Relaxed structures: amorphous Si13Sb11Te76

A learned potential made each cell by melting and quenching, and set its density. DFT then relaxed only the atoms.

A cell of the glass (Sb8Si10Te59), relaxed in r2SCAN-D3:
77
Lattice="14.0417 0 0 0 14.0417 0 0 0 14.0417" pbc="T T T"
Te 11.266 9.892 0.02
Te 7.913 11.936 0.039
Te 6.326 8.696 0.061
Te 13.62 6.255 0.354
Te 11.374 0.472 0.572
Te 10.758 6.391 0.86
Te 3.962 12.107 0.879
Sb 2.969 6.346 1.084
Te 6.617 1.486 1.221
Te 5.882 6.197 1.296
Si 9.456 10.717 1.596
Si 6.211 13.033 1.581
Si 1.131 0.169 1.943
Te 13.228 1.792 2.136
Te 0.281 11.857 2.208
Te 9.873 3.733 2.385
Te 3.042 4 2.737
Te 8.362 8.708 2.676
Te 2.299 8.457 2.881
Te 12.679 8.396 3.148
Te 10.396 11.977 3.517
Te 9.031 1.387 3.717
Te 2.729 0.592 3.861
Te 6.503 12.821 4.076
Sb 10.44 9.302 4.528
Te 9.786 5.442 4.635
Te 4.175 11.451 4.702
Si 2.137 4.944 4.933
Te 5.351 6.928 4.873
Si 2.818 7.211 5.004
Te 13.703 4.535 5.16
Te 10.974 1.552 5.697
Te 13.442 7.255 5.686
Sb 5.956 9.508 5.797
Te 0.857 0.771 5.963
Te 7.768 4.236 6.005
Te 0.946 10.429 6.113
Te 3.531 4.135 6.917
Si 2.29 8.415 7.013
Te 9.544 11.621 7.007
Te 5.062 0.892 7.198
Si 2.751 1.754 7.33
Si 9.486 2.871 7.292
Te 8.534 7.813 7.596
Te 4.703 12.329 8.075
Te 4.491 8.999 8.167
Sb 13.411 11.315 8.297
Te 0.997 6.879 8.483
Te 10.972 4.477 8.588
Sb 10.555 13.716 8.636
Si 9.779 9.756 8.677
Te 8.302 1.316 8.905
Te 13.373 1.471 8.94
Te 12.14 8.953 9.037
Si 9.039 5.935 9.263
Te 6.766 4.805 9.584
Te 1.98 1.368 9.764
Te 1.53 11.193 10.147
Te 2.693 4.156 10.608
Te 8.483 10.438 10.7
Te 3.439 7.2 10.938
Te 4.85 12.583 11.03
Sb 6.363 7.212 11.214
Te 10.323 12.472 11.172
Te 5.274 1.21 11.352
Te 9.784 7.028 11.402
Te 12.387 1.121 11.701
Te 13.908 6.918 11.735
Te 0.552 9.757 12.257
Te 12.919 3.79 12.614
Te 7.677 1.348 12.701
Te 6.381 4.891 12.747
Sb 10.116 4.579 12.814
Te 3.692 9.113 13.095
Te 2.287 3.657 13.302
Sb 12.961 12.147 13.817
Te 2.73 0.535 14.022

A cell of the glass (Sb10Si10Te61), relaxed in r2SCAN-D3:
81
Lattice="14.2779 0 0 0 14.2779 0 0 0 14.2779" pbc="T T T"
Te 2.962 1.363 0.107
Te 6.148 4.226 0.234
Te 2.218 9.476 0.6
Te 2.239 12.581 0.569
Te 10.269 10.657 0.794
Te 13.235 4.476 0.936
Te 1.75 4.904 1.173
Te 7.919 12.025 1.31
Te 13.884 12.663 1.258
Si 8.348 3.733 1.423
Te 4.871 9.894 1.404
Sb 5.071 7.036 1.623
Sb 5.165 1.85 1.863
Te 12.267 6.79 1.993
Te 11.193 1.101 2.115
Te 7.808 7.594 2.102
Te 8.436 1.356 2.396
Te 0.96 8.974 3.071
Te 0.901 1.509 3.376
Si 1.884 3.836 3.45
Te 8.503 5.278 3.41
Te 4.456 13.665 3.662
Te 4.337 3.721 3.888
Te 4.202 7.497 4.64
Te 10.526 8.521 4.635
Sb 3.059 10.157 4.577
Te 7.012 10.657 4.741
Te 10.584 12.486 4.847
Si 2.45 0.21 4.941
Te 0.627 5.408 4.964
Te 0.857 12.589 5.526
Te 12.568 1.833 5.637
Te 13.044 9.078 5.731
Si 9.332 10.464 5.703
Te 9.86 2.549 6.145
Te 6.323 7.998 6.341
Sb 5.651 0.084 6.473
Sb 8.981 14.183 6.533
Si 13.535 4.003 6.567
Te 6.538 3.405 6.817
Te 11.462 5.356 7.039
Te 1.923 9.207 7.039
Te 3.15 1.299 7.071
Te 5.373 11.542 7.146
Te 5.278 5.736 7.78
Si 1.571 11.583 7.828
Te 12.903 7.472 8.029
Te 11.069 13.355 8.183
Te 9.443 10.248 8.251
Te 0.64 3.701 8.661
Te 8.953 7.44 8.694
Sb 14.049 1.03 8.818
Te 6.76 0.211 9.269
Si 6.665 2.683 9.256
Te 3.469 12.249 9.27
Te 13.847 11.727 9.351
Te 11.443 1.208 9.95
Te 8.644 3.894 10.209
Te 1.204 7.821 10.425
Te 4.699 3.58 10.567
Sb 6.644 5.864 10.551
Te 12.207 5.561 10.811
Si 10.361 7.306 10.872
Te 11.466 9.543 11.188
Te 1.166 1.059 11.317
Te 3.481 8.944 11.525
Te 9.141 12.613 11.606
Sb 1.032 12.542 11.671
Sb 4.577 0.701 11.975
Te 7.436 9.159 12.387
Sb 14.253 6.498 12.627
Si 9.594 10.397 12.633
Te 5.051 12.134 12.655
Te 4.386 6.715 12.903
Te 8.87 6.85 12.897
Te 12.725 12.651 12.985
Te 7.122 1.202 13.133
Si 7.334 12.996 13.289
Te 11.281 1.305 13.631
Te 10.235 3.971 13.977
Te 13.044 8.522 14.194

A cell of the glass (Sb8Si11Te61), relaxed in r2SCAN-D3:
80
Lattice="14.212 0 0 0 14.212 0 0 0 14.212" pbc="T T T"
Te 9.797 4.7 0.609
Te 6.72 1.959 0.651
Te 3.6 9.419 0.699
Te 8.617 12.847 0.967
Te 5.85 10.995 1.134
Te 13.163 7.336 1.275
Te 3.467 3.119 1.631
Si 8.204 6.339 1.661
Te 13.449 3.715 1.801
Te 13.407 11.519 1.968
Te 1.65 6.881 2.107
Te 9.287 8.482 2.102
Te 4.694 13.311 2.17
Te 11.126 0.59 2.55
Si 1.537 4.415 2.578
Te 4.718 6.904 3.141
Te 0.808 0.297 3.498
Si 13.055 1.861 3.466
Te 6.879 5.145 3.482
Te 1.254 10.684 3.611
Te 7.081 9.808 4.316
Sb 10.362 4.168 4.734
Te 8.499 1.971 4.779
Te 5.623 13.44 4.773
Te 11.811 8.812 4.927
Te 2.002 4.354 5.055
Te 13.096 6.369 5.102
Te 10.09 11.877 5.057
Si 13.776 10.31 5.438
Te 2.274 1.583 5.485
Te 4.8 10.931 5.564
Te 12.506 2.642 5.783
Te 3.92 7.439 5.84
Te 12.556 12.442 6.203
Te 4.951 3.296 6.413
Te 8.294 8.472 6.454
Te 5.912 5.977 7.035
Si 9.231 10.718 7.15
Te 1 9.316 7.239
Si 8.611 2.199 7.296
Sb 9.21 4.763 7.334
Sb 13.206 7.209 7.836
Te 1.524 12.94 7.849
Te 0.845 1.377 8.139
Te 7.359 12.012 8.21
Te 6.317 1.882 8.316
Te 10.375 0.857 8.504
Te 1.164 5.535 8.714
Te 11.113 10.449 8.83
Te 11.519 4.608 8.88
Te 3.888 13.131 9.258
Sb 4.162 9.09 9.415
Sb 9.207 13.023 10.081
Sb 4.191 6.244 10.194
Te 9.3 8.698 10.171
Te 1.892 9.939 10.837
Te 0.322 0.665 11.004
Te 13.135 7.942 11.098
Te 7.651 3.896 11.205
Si 0.522 5.951 11.154
Sb 11.055 6.017 11.323
Si 2.794 14.19 11.285
Sb 6.853 6.724 11.386
Te 13.045 12.65 11.425
Te 6.922 14.172 11.403
Te 5.79 10.064 11.548
Te 3.583 2.368 11.616
Te 13.218 4.23 12.159
Te 2.604 6.3 12.534
Si 3.537 10.553 12.634
Te 10.42 1.449 12.692
Te 9.326 8.851 13.27
Te 2.891 12.88 13.431
Si 8.214 0.457 13.477
Te 1.833 2.311 13.75
Si 7.642 3.987 13.694
Te 10.503 11.331 13.796
Te 13.729 9.64 14.132
Te 6.18 6.118 14.151
Te 12.257 14.116 14.162

A cell of the glass (Sb8Si10Te59), relaxed in r2SCAN-D3:
77
Lattice="14.0417 0 0 0 14.0417 0 0 0 14.0417" pbc="T T T"
Te 10.64 13.898 0.097
Te 2.55 8.457 0.377
Te 11.571 9.807 0.694
Te 8.063 7.19 1.382
Te 3.068 12.607 1.392
Sb 9.146 11.999 1.665
Te 12.723 2.643 1.837
Si 1.113 1.873 1.907
Te 13.356 11.648 2.05
Te 6.786 13.584 2.315
Te 10.341 6.139 2.545
Si 11.944 8.124 2.545
Te 0.173 7.08 2.664
Te 6.253 3.516 2.8
Te 2.525 3.78 2.827
Sb 5.278 10.253 2.824
Te 4.321 7.479 2.976
Te 1.124 13.81 3.329
Te 8.84 2.904 3.536
Te 7.965 9.575 3.546
Te 10.516 13.236 3.827
Si 8.368 0.467 4.054
Te 12.856 3.994 4.288
Te 1.803 9.275 4.372
Te 11.765 9.674 4.559
Te 3.992 0.696 5.092
Si 5.325 4.257 5.05
Si 3.288 3.131 5.164
Te 4.142 10.761 5.375
Te 5.142 6.759 5.528
Te 9.962 6.185 6.14
Te 11.754 2.327 6.233
Si 10.11 8.745 6.218
Te 7.753 9.614 6.337
Sb 0.245 1.03 6.403
Te 13.221 6.779 6.443
Te 7.869 13.689 6.391
Te 12.997 12.439 6.535
Si 5.831 1.035 6.803
Te 1.679 8.04 6.827
Te 6.739 3.414 6.934
Te 1.791 3.768 7.052
Sb 1.129 11.945 8.204
Te 11.104 9.686 8.297
Te 4.657 0.003 8.835
Te 3.632 5.504 8.802
Te 9.043 5.944 8.79
Te 1.019 0.615 9.106
Te 4.363 9.98 9.098
Te 12.83 6.226 9.21
Sb 8.707 8.647 9.484
Te 6.734 12.513 9.693
Sb 11.691 1.896 9.792
Te 5.454 7.639 9.9
Te 11.196 13.149 9.876
Te 8.947 2.623 10.135
Te 5.139 3.597 10.061
Sb 0.915 7.685 10.27
Te 14.024 10.481 10.404
Te 2.872 11.294 11.225
Te 7.733 0.482 11.443
Te 10.305 8.755 11.873
Si 9.801 13.05 11.984
Te 11.559 5.456 12.31
Si 4.214 3.662 12.406
Te 8.523 10.842 12.369
Te 12.423 2.763 12.503
Te 1.716 3.806 12.566
Te 0.458 13.963 12.617
Te 13.866 7.015 12.876
Te 7.88 5.479 13.131
Te 5.012 11.936 13.217
Te 5.101 9.069 13.454
Te 4.514 1.391 13.554
Te 5.136 5.68 13.631
Si 1.973 1.558 13.758
Sb 1.053 11.313 13.907

A cell of the glass (Sb10Si10Te61), relaxed in r2SCAN-D3:
81
Lattice="14.2779 0 0 0 14.2779 0 0 0 14.2779" pbc="T T T"
Si 5.714 0.194 0.087
Te 0.356 3.951 0.06
Te 5.67 9.894 0.364
Te 4.967 6.087 0.475
Te 7.567 12.787 0.568
Te 12.628 0.025 0.841
Te 9.268 0.62 1.379
Te 2.814 2.334 1.454
Te 2.56 7.012 1.46
Te 10.41 7.222 1.743
Te 13.475 7.695 1.86
Te 4.416 0.186 2.192
Sb 10.769 4.355 2.211
Te 2.223 11.165 2.306
Te 13.515 4.121 2.636
Te 7.549 6.927 2.574
Te 11.558 11.355 2.967
Sb 4.888 10.801 3.137
Si 13.183 9.511 3.579
Te 6.679 3.809 3.708
Te 9.372 0.488 4.114
Si 1.001 10.286 4.294
Te 4.735 8.273 4.398
Te 6.797 1.267 4.866
Te 2.787 4.194 4.902
Te 8.932 6.934 5.004
Te 3.227 1.447 5.331
Si 10.737 10.794 5.309
Te 2.15 8.339 5.472
Te 8.278 10.323 5.571
Te 12.142 8.717 5.728
Te 13.951 1.675 5.794
Te 4.604 12.133 5.924
Te 0.475 12.124 5.975
Sb 7.519 4.855 6.192
Te 11.35 2.513 6.411
Si 0.969 3.723 6.579
Sb 8.13 12.769 6.909
Te 11.051 12.773 6.901
Te 13.74 5.677 7.034
Te 5.219 6.11 7.433
Sb 4.569 2.761 7.57
Sb 2.573 11.232 7.638
Te 9.895 6.473 8.369
Te 6.32 8.507 8.396
Te 4.994 14.272 8.532
Te 8.112 2.171 8.568
Si 11.93 2.346 8.846
Te 2.098 3.187 8.806
Te 11.498 10.33 8.928
Te 2.327 13.764 9.097
Te 2.058 6.803 9.424
Te 13.306 4.392 9.526
Te 13.151 0.248 9.637
Te 7.63 11.852 9.604
Si 8.391 7.908 9.784
Te 12.111 7.719 9.895
Si 9.331 10.084 10.22
Te 5.804 3.543 10.368
Te 0.708 9.047 10.402
Sb 9.962 2.799 10.511
Sb 6.418 0.832 10.876
Te 4.639 9.813 10.9
Te 3.992 7.06 11.452
Te 13.767 1.995 11.697
Te 10.008 0.34 11.947
Te 3.335 3.796 11.949
Te 8.147 6.673 11.983
Te 0.367 11.952 12.219
Te 4.244 14.034 12.384
Te 13.931 6.033 12.735
Te 9.832 10.378 12.675
Sb 10.688 7.684 12.783
Sb 1.596 8.179 13.238
Si 11.759 1.551 13.268
Te 3.389 10.695 13.315
Te 10.685 3.87 13.706
Te 13.625 9.89 14.063
Te 0.901 13.908 14.108
Te 6.691 2.59 14.208
Si 4.412 3.635 14.218

A cell of the glass (Sb8Si11Te60), relaxed in r2SCAN-D3:
79
Lattice="14.1488 0 0 0 14.1488 0 0 0 14.1488" pbc="T T T"
Si 10.659 13.911 0.079
Te 8.521 8.266 0.324
Te 5.71 1.324 0.493
Te 11.966 11.722 0.467
Te 13.768 3.234 0.801
Sb 11.359 8.03 0.822
Te 3.873 8.662 0.782
Te 0.627 8.143 1.596
Te 2.34 0.021 1.922
Te 10.487 1.412 1.948
Te 3.985 5.415 1.855
Te 10.936 5.52 2.144
Sb 1.251 11.339 2.281
Te 5.965 11.5 2.485
Si 11.586 11.491 2.945
Si 4.545 9.538 3.071
Te 4.525 3.06 3.257
Te 11.599 9.017 3.498
Te 7.071 4.123 3.577
Te 0.176 6.282 3.611
Te 9.403 12.479 3.669
Te 8.382 8.181 3.921
Te 13.57 12.455 4.162
Te 5.667 7.712 4.455
Te 2.689 10.421 4.522
Sb 13.098 2.182 4.569
Te 8.385 2.091 4.857
Si 8.813 10.427 5.047
Te 2.479 5.975 5.106
Te 1.653 1.556 5.186
Te 5.079 14.141 5.258
Te 12.65 4.464 6.158
Te 11.509 0.644 6.325
Te 6.827 11.077 6.431
Si 6.441 1.726 6.459
Te 9.316 5.803 6.696
Te 10.527 10.034 6.89
Te 14.028 8.476 7.111
Te 5.081 3.718 7.223
Si 2.086 7.269 7.261
Te 1.622 12.702 7.389
Si 3.692 14.109 7.399
Te 3.974 8.973 7.504
Sb 2.618 2.334 7.744
Si 11.836 2.696 7.791
Si 8.291 9.76 8.028
Te 7.611 7.292 8.387
Te 9.531 3.648 8.519
Te 7.068 0.961 8.863
Te 2.123 5.608 9.097
Te 2.648 10.802 9.146
Te 5.055 13.16 9.3
Te 9.43 13.281 9.289
Te 13.45 2.147 9.543
Si 13.539 8.01 9.531
Te 12.632 12.094 9.605
Te 12.089 5.956 9.651
Te 11.706 9.578 10.246
Te 8.2 11.034 10.26
Te 1.435 7.778 11.076
Te 5.995 8.324 11.276
Te 0.577 12.17 11.601
Sb 8.742 7.621 11.696
Te 8.371 4.787 11.954
Te 2.206 1.232 12.106
Te 4.639 5.853 12.126
Te 11.676 0.906 12.187
Te 12.034 6.108 12.421
Te 7.387 0.827 12.501
Te 4.044 12.019 12.682
Te 0.25 9.773 12.886
Te 0.699 5.094 13.128
Te 8.565 12.711 13.489
Sb 14.104 0.546 13.749
Te 3.061 3.683 13.865
Si 3.669 14.134 13.91
Te 6.539 5.216 14.01
Sb 6.053 10.344 14.024
Sb 11.034 3.618 14.066
